Relaxed surfaces of La3Pt3Bi4 (I-43d)

Miller indices refer to the conventional cell with roughly a = 10.3 Å. A slab's termination, or an adsorbate's site, needn't be the most stable one. Unless it was free, the lattice is the bulk crystal's, which may come from another functional.

A (211) slab with H added as an adsorbate (24 Bi, 1 H, 18 La and 18 Pt atoms), relaxed in r2SCAN with the first 30 atoms held:
61
Lattice="8.858 0 0 0 14.465 0 0 0 27.3009" pbc="T T F"
Bi 5.231 8.505 6.456
Bi 0.802 13.193 6.456
La 2.129 10.041 6.931
La 6.558 11.656 6.931
Pt 7.753 9.069 7.446
Pt 3.324 12.629 7.446
La 8.19 1.814 7.537
La 3.761 5.419 7.537
Pt 5.313 2.792 8.053
Pt 0.884 4.441 8.053
Bi 0.911 7.245 8.349
Bi 5.34 14.453 8.349
Bi 2.534 2.295 8.577
Bi 6.963 4.938 8.577
Pt 3.566 8.153 8.788
Pt 7.995 13.544 8.788
Bi 4.432 10.824 9.38
Bi 0.003 10.874 9.38
La 6.577 8.153 9.916
La 2.148 13.545 9.916
Bi 8.363 1.212 10.746
Bi 3.934 6.021 10.746
La 5.167 2.712 10.923
La 0.738 4.52 10.923
Pt 2.214 1.808 11.445
Pt 6.643 5.424 11.445
La 2.214 9.041 11.445
La 6.643 12.657 11.445
Pt 8.12 9.945 11.967
Pt 3.691 11.753 11.967
Bi 8.358 7.241 12.822
Bi 3.931 14.46 12.804
Bi 5.419 9.629 12.855
Bi 0.956 12.068 12.855
Pt 6.636 0.943 12.97
Pt 2.191 6.297 12.957
Bi 2.941 3.644 13.581
Bi 7.4 3.603 13.575
La 5.17 6.303 14.044
La 0.764 0.929 14.061
Bi 2.438 8.401 14.829
Bi 6.9 13.258 14.775
La 8.068 9.94 15.11
La 3.613 11.729 15.055
La 5.07 1.805 15.535
La 0.658 5.465 15.571
Pt 5.209 8.993 15.727
Pt 0.714 12.69 15.747
Pt 2.087 2.812 16.175
Pt 6.524 4.43 16.164
Pt 4.989 13.589 16.821
Bi 8.376 2.538 17.128
Pt 0.657 8.346 17.084
Bi 3.956 4.686 17.165
Bi 6.769 7.087 17.229
Bi 2.379 0.046 17.295
La 3.579 8.269 17.925
Bi 5.612 10.871 17.865
Bi 1.401 11.021 17.947
La 7.901 13.483 17.886
H 8.675 8.623 18.401

A (211) slab (24 Bi, 18 La and 18 Pt atoms), relaxed in r2SCAN with the first 30 atoms held:
60
Lattice="8.858 0 0 0 14.465 0 0 0 27.3009" pbc="T T F"
Bi 5.231 8.505 6.456
Bi 0.802 13.193 6.456
La 2.129 10.041 6.931
La 6.558 11.656 6.931
Pt 7.753 9.069 7.446
Pt 3.324 12.629 7.446
La 8.19 1.814 7.537
La 3.761 5.419 7.537
Pt 5.313 2.792 8.053
Pt 0.884 4.441 8.053
Bi 0.911 7.245 8.349
Bi 5.34 14.453 8.349
Bi 2.534 2.295 8.577
Bi 6.963 4.938 8.577
Pt 3.566 8.153 8.788
Pt 7.995 13.544 8.788
Bi 4.432 10.824 9.38
Bi 0.003 10.874 9.38
La 6.577 8.153 9.916
La 2.148 13.545 9.916
Bi 8.363 1.212 10.746
Bi 3.934 6.021 10.746
La 5.167 2.712 10.923
La 0.738 4.52 10.923
Pt 2.214 1.808 11.445
Pt 6.643 5.424 11.445
La 2.214 9.041 11.445
La 6.643 12.657 11.445
Pt 8.12 9.945 11.967
Pt 3.691 11.753 11.967
Bi 3.942 0.009 12.797
Bi 8.36 7.243 12.818
Bi 0.96 12.07 12.846
Bi 5.387 9.624 12.9
Pt 6.642 0.934 12.975
Pt 2.195 6.299 12.97
Bi 2.974 3.631 13.581
Bi 7.388 3.613 13.599
La 0.767 0.91 14.055
La 5.193 6.324 14.08
Bi 2.481 8.472 14.791
Bi 6.926 13.223 14.789
La 3.598 11.823 15.007
La 8.065 9.939 15.083
La 5.131 1.736 15.579
La 0.689 5.461 15.561
Pt 5.191 9.048 15.806
Pt 0.688 12.646 15.816
Pt 2.088 2.678 16.129
Pt 6.53 4.58 16.142
Pt 0.642 8.265 16.949
Pt 5.202 13.425 16.937
Bi 8.366 2.605 17.099
Bi 3.927 4.562 17.091
Bi 2.462 0.051 17.256
Bi 6.915 7.249 17.265
La 3.525 7.843 17.817
Bi 1.44 10.861 17.912
La 7.987 13.741 17.86
Bi 4.696 10.873 18.06

A (211) slab with O added as an adsorbate (24 Bi, 18 La, 1 O and 18 Pt atoms), relaxed in r2SCAN with the first 30 atoms held:
61
Lattice="8.858 0 0 0 14.465 0 0 0 27.3009" pbc="T T F"
La 3.486 8.261 6.896
Bi 5.621 10.834 6.896
Bi 1.192 10.864 6.896
La 7.915 13.437 6.896
Bi 2.388 0.007 7.512
Bi 6.817 7.225 7.512
Bi 8.407 2.537 7.677
Bi 3.978 4.695 7.677
Pt 0.577 8.141 7.964
Pt 5.006 13.557 7.964
Pt 2.124 2.786 8.653
Pt 6.553 4.447 8.653
Pt 5.164 9.002 9.062
Pt 0.735 12.696 9.062
La 5.113 1.795 9.237
La 0.684 5.438 9.237
La 8.023 9.958 9.714
La 3.594 11.739 9.714
Bi 2.476 8.467 10.008
Bi 6.905 13.231 10.008
La 0.738 0.904 10.746
La 5.167 6.328 10.746
Bi 2.961 3.616 11.268
Bi 7.39 3.616 11.268
Pt 6.643 0.904 11.79
Pt 2.214 6.328 11.79
Bi 3.934 0 11.956
Bi 8.363 7.233 11.956
Bi 5.411 9.637 11.967
Bi 0.982 12.061 11.967
Pt 8.131 9.926 12.792
Pt 3.725 11.74 12.777
Pt 2.253 1.773 13.442
Pt 6.652 5.426 13.398
La 2.207 9.039 13.403
La 6.636 12.69 13.439
La 5.2 2.719 13.878
La 0.741 4.494 13.882
Bi 3.906 6.034 14.035
Bi 8.363 1.21 14.051
La 6.554 8.152 14.846
La 2.212 13.498 14.789
Bi 8.776 10.886 15.354
Bi 4.53 10.793 15.553
Pt 3.574 8.14 16.065
Bi 6.936 5.027 16.237
Pt 8.327 13.652 16.239
Bi 2.556 2.349 16.287
Bi 0.93 7.327 16.438
Bi 5.587 14.45 16.35
Pt 5.285 2.82 16.742
Pt 0.884 4.524 16.751
Pt 3.548 12.701 17.239
La 8.109 2.036 17.28
La 3.751 5.485 17.279
Pt 7.715 8.975 17.3
La 1.852 10.405 18.011
Bi 1.543 14.262 18.109
La 7.149 11.746 18.236
Bi 5.183 8.798 18.28
O 0.203 11.312 19.077

A (211) slab with O added as an adsorbate (24 Bi, 18 La, 1 O and 18 Pt atoms), relaxed in r2SCAN with the first 30 atoms held:
61
Lattice="8.858 0 0 0 14.465 0 0 0 27.3009" pbc="T T F"
Bi 5.231 8.505 6.456
Bi 0.802 13.193 6.456
La 2.129 10.041 6.931
La 6.558 11.656 6.931
Pt 7.753 9.069 7.446
Pt 3.324 12.629 7.446
La 8.19 1.814 7.537
La 3.761 5.419 7.537
Pt 5.313 2.792 8.053
Pt 0.884 4.441 8.053
Bi 0.911 7.245 8.349
Bi 5.34 14.453 8.349
Bi 2.534 2.295 8.577
Bi 6.963 4.938 8.577
Pt 3.566 8.153 8.788
Pt 7.995 13.544 8.788
Bi 4.432 10.824 9.38
Bi 0.003 10.874 9.38
La 6.577 8.153 9.916
La 2.148 13.545 9.916
Bi 8.363 1.212 10.746
Bi 3.934 6.021 10.746
La 5.167 2.712 10.923
La 0.738 4.52 10.923
Pt 2.214 1.808 11.445
Pt 6.643 5.424 11.445
La 2.214 9.041 11.445
La 6.643 12.657 11.445
Pt 8.12 9.945 11.967
Pt 3.691 11.753 11.967
Bi 0.957 12.091 12.844
Bi 3.925 14.448 12.782
Pt 6.629 0.935 12.922
Bi 8.367 7.225 12.862
Bi 5.351 9.591 12.854
Pt 2.21 6.277 13.084
Bi 2.904 3.617 13.615
Bi 7.451 3.612 13.648
La 0.772 0.909 14.062
La 5.176 6.257 14.122
Bi 2.462 8.555 14.729
Bi 6.928 13.27 14.761
La 7.958 10.048 15.042
La 3.602 11.76 15.069
La 5.121 1.756 15.446
Pt 5.147 8.979 15.748
Pt 0.767 12.721 15.729
La 1.036 5.521 15.919
Pt 6.465 4.534 16.185
Pt 2.272 2.704 16.272
Pt 0.466 8.353 16.825
Pt 5.051 13.523 16.837
Bi 8.405 2.532 16.951
Bi 6.819 7.205 17.224
Bi 2.472 0 17.332
O 2.825 6.08 17.328
Bi 4.117 4.257 17.621
Bi 5.654 10.85 17.844
La 3.353 8.158 17.889
Bi 1.164 10.908 17.907
La 7.941 13.511 17.874

A (211) slab (24 Bi, 18 La and 18 Pt atoms), relaxed in r2SCAN with the first 30 atoms held:
60
Lattice="8.858 0 0 0 14.465 0 0 0 27.3009" pbc="T T F"
La 3.486 8.261 6.896
Bi 5.621 10.834 6.896
Bi 1.192 10.864 6.896
La 7.915 13.437 6.896
Bi 2.388 0.007 7.512
Bi 6.817 7.225 7.512
Bi 8.407 2.537 7.677
Bi 3.978 4.695 7.677
Pt 0.577 8.141 7.964
Pt 5.006 13.557 7.964
Pt 2.124 2.786 8.653
Pt 6.553 4.447 8.653
Pt 5.164 9.002 9.062
Pt 0.735 12.696 9.062
La 5.113 1.795 9.237
La 0.684 5.438 9.237
La 8.023 9.958 9.714
La 3.594 11.739 9.714
Bi 2.476 8.467 10.008
Bi 6.905 13.231 10.008
La 0.738 0.904 10.746
La 5.167 6.328 10.746
Bi 2.961 3.616 11.268
Bi 7.39 3.616 11.268
Pt 6.643 0.904 11.79
Pt 2.214 6.328 11.79
Bi 3.934 0 11.956
Bi 8.363 7.233 11.956
Bi 5.411 9.637 11.967
Bi 0.982 12.061 11.967
Pt 8.126 9.918 12.828
Pt 3.721 11.773 12.768
Pt 2.243 1.776 13.447
Pt 6.669 5.451 13.395
La 2.177 9.031 13.405
La 6.666 12.678 13.42
La 5.194 2.741 13.866
La 0.747 4.486 13.881
Bi 3.936 6.05 14.04
Bi 8.356 1.195 14.065
La 2.193 13.508 14.79
La 6.627 8.164 14.925
Bi 4.485 10.781 15.35
Bi 8.853 10.92 15.411
Pt 3.59 8.173 16.045
Bi 6.949 5.015 16.227
Bi 5.507 0.067 16.254
Bi 2.545 2.357 16.298
Pt 8.222 13.599 16.324
Bi 0.914 7.277 16.514
Pt 5.263 2.855 16.735
Pt 0.883 4.496 16.748
Pt 3.54 12.622 17.238
La 8.087 2.007 17.292
La 3.782 5.51 17.319
Pt 7.802 9.199 17.41
La 2.149 10.149 17.749
La 6.488 11.722 17.785
Bi 1.499 14.18 18.127
Bi 5.257 8.55 18.384

A (110) slab with C added as an adsorbate (16 Bi, 1 C, 12 La and 12 Pt atoms), relaxed in r2SCAN+rVV10 with the first 31 atoms held:
41
Lattice="8.8091 0 0 -2.9364 8.3053 0 0 0 30.0253" pbc="T T F"
Bi 5.345 3.629 6.821
Bi 0.987 1.409 7.511
Pt -0.913 3.456 7.729
La 2.071 4.582 7.698
Pt 3.529 2.121 8.353
La -2.206 6.346 8.532
Bi 0.981 7.622 8.723
La 6.601 1.472 9.35
Pt 3.564 6.688 9.413
Bi 4.534 4.116 10.112
Bi 0.047 4.143 10.255
Pt -0.672 6.778 10.977
La 2.26 1.561 11.056
Bi 5.457 7.618 11.421
Pt -0.701 2.062 11.989
La 2.244 6.244 11.958
Bi 5.405 1.402 12.562
Pt 3.722 3.614 12.907
La 6.652 4.688 12.873
Bi 1.017 3.506 13.766
Bi -0.452 7.658 13.759
Pt 2.254 7.767 14.618
La 8.12 0.535 14.652
Bi 3.936 5.554 14.963
Pt -2.169 6.215 15.536
La 3.712 2.092 15.567
Bi 6.925 3.465 16.104
Pt 0.796 2.626 16.548
La 0.792 5.713 16.47
Bi -1.422 8.296 17.27
Bi 3.065 8.268 17.413
La 5.236 5.631 18.204
Pt 5.159 2.727 18.267
Bi 2.525 3.482 18.708
La -0.595 2.237 19.118
Pt 2.204 6.237 19.158
C 5.936 1.288 19.5
Pt -2.297 7.631 19.834
La 3.599 0.493 19.902
Bi -0.37 5.589 20.023
Bi 3.896 7.819 20.756

A (110) slab with C added as an adsorbate (16 Bi, 1 C, 12 La and 12 Pt atoms), relaxed in r2SCAN+rVV10 with the first 31 atoms held:
41
Lattice="8.8091 0 0 -2.9364 8.3053 0 0 0 30.0253" pbc="T T F"
Bi 5.345 3.629 6.821
Bi 0.987 1.409 7.511
Pt -0.913 3.456 7.729
La 2.071 4.582 7.698
Pt 3.529 2.121 8.353
La -2.206 6.346 8.532
Bi 0.981 7.622 8.723
La 6.601 1.472 9.35
Pt 3.564 6.688 9.413
Bi 4.534 4.116 10.112
Bi 0.047 4.143 10.255
Pt -0.672 6.778 10.977
La 2.26 1.561 11.056
Bi 5.457 7.618 11.421
Pt -0.701 2.062 11.989
La 2.244 6.244 11.958
Bi 5.405 1.402 12.562
Pt 3.722 3.614 12.907
La 6.652 4.688 12.873
Bi 1.017 3.506 13.766
Bi -0.452 7.658 13.759
Pt 2.254 7.767 14.618
La 8.12 0.535 14.652
Bi 3.936 5.554 14.963
Pt -2.169 6.215 15.536
La 3.712 2.092 15.567
Bi 6.925 3.465 16.104
Pt 0.796 2.626 16.548
La 0.792 5.713 16.47
Bi -1.422 8.296 17.27
Bi 3.065 8.268 17.413
La 5.134 5.678 18.164
Pt 4.921 2.34 18.262
C 6.44 3.595 18.396
Bi 2.451 3.494 18.754
La -0.587 2.124 19.155
Pt 2.02 6.34 19.217
Pt -2.291 7.498 19.849
La 3.498 0.383 19.92
Bi -0.438 5.446 20.129
Bi 3.936 7.706 20.763

A (110) slab with C added as an adsorbate (16 Bi, 1 C, 12 La and 12 Pt atoms), relaxed in r2SCAN+rVV10 with the first 31 atoms held:
41
Lattice="8.8091 0 0 -2.9364 8.3053 0 0 0 30.0253" pbc="T T F"
Bi 5.345 3.629 6.821
Bi 0.987 1.409 7.511
Pt -0.913 3.456 7.729
La 2.071 4.582 7.698
Pt 3.529 2.121 8.353
La -2.206 6.346 8.532
Bi 0.981 7.622 8.723
La 6.601 1.472 9.35
Pt 3.564 6.688 9.413
Bi 4.534 4.116 10.112
Bi 0.047 4.143 10.255
Pt -0.672 6.778 10.977
La 2.26 1.561 11.056
Bi 5.457 7.618 11.421
Pt -0.701 2.062 11.989
La 2.244 6.244 11.958
Bi 5.405 1.402 12.562
Pt 3.722 3.614 12.907
La 6.652 4.688 12.873
Bi 1.017 3.506 13.766
Bi -0.452 7.658 13.759
Pt 2.254 7.767 14.618
La 8.12 0.535 14.652
Bi 3.936 5.554 14.963
Pt -2.169 6.215 15.536
La 3.712 2.092 15.567
Bi 6.925 3.465 16.104
Pt 0.796 2.626 16.548
La 0.792 5.713 16.47
Bi -1.422 8.296 17.27
Bi 3.065 8.268 17.413
Pt 5.02 2.539 18.086
La 5.088 5.604 18.13
Bi 2.462 3.414 18.824
La -0.765 2.367 19.077
Pt 1.918 6.163 19.122
C 7.522 0.134 19.677
La 3.558 0.379 19.831
Pt -2.391 7.665 19.799
Bi -0.595 5.605 20.151
Bi 3.757 6.943 21.063

A (110) slab with O added as an adsorbate (16 Bi, 12 La, 1 O and 12 Pt atoms), relaxed in r2SCAN+rVV10 with the first 31 atoms held:
41
Lattice="8.8091 0 0 -2.9364 8.3053 0 0 0 30.0253" pbc="T T F"
Bi 5.345 3.629 6.821
Bi 0.987 1.409 7.511
Pt -0.913 3.456 7.729
La 2.071 4.582 7.698
Pt 3.529 2.121 8.353
La -2.206 6.346 8.532
Bi 0.981 7.622 8.723
La 6.601 1.472 9.35
Pt 3.564 6.688 9.413
Bi 4.534 4.116 10.112
Bi 0.047 4.143 10.255
Pt -0.672 6.778 10.977
La 2.26 1.561 11.056
Bi 5.457 7.618 11.421
Pt -0.701 2.062 11.989
La 2.244 6.244 11.958
Bi 5.405 1.402 12.562
Pt 3.722 3.614 12.907
La 6.652 4.688 12.873
Bi 1.017 3.506 13.766
Bi -0.452 7.658 13.759
Pt 2.254 7.767 14.618
La 8.12 0.535 14.652
Bi 3.936 5.554 14.963
Pt -2.169 6.215 15.536
La 3.712 2.092 15.567
Bi 6.925 3.465 16.104
Pt 0.796 2.626 16.548
La 0.792 5.713 16.47
Bi -1.422 8.296 17.27
Bi 3.065 8.268 17.413
Pt 4.987 2.631 18.043
La 5.178 5.677 18.164
Bi 2.387 3.431 18.834
La 7.814 2.034 19.288
Pt 2.317 6.284 19.289
Pt -2.348 7.658 19.817
Bi -0.322 5.724 19.935
La 4.066 0.634 20.076
O 6.198 1.177 20.672
Bi 4.095 7.386 21.091
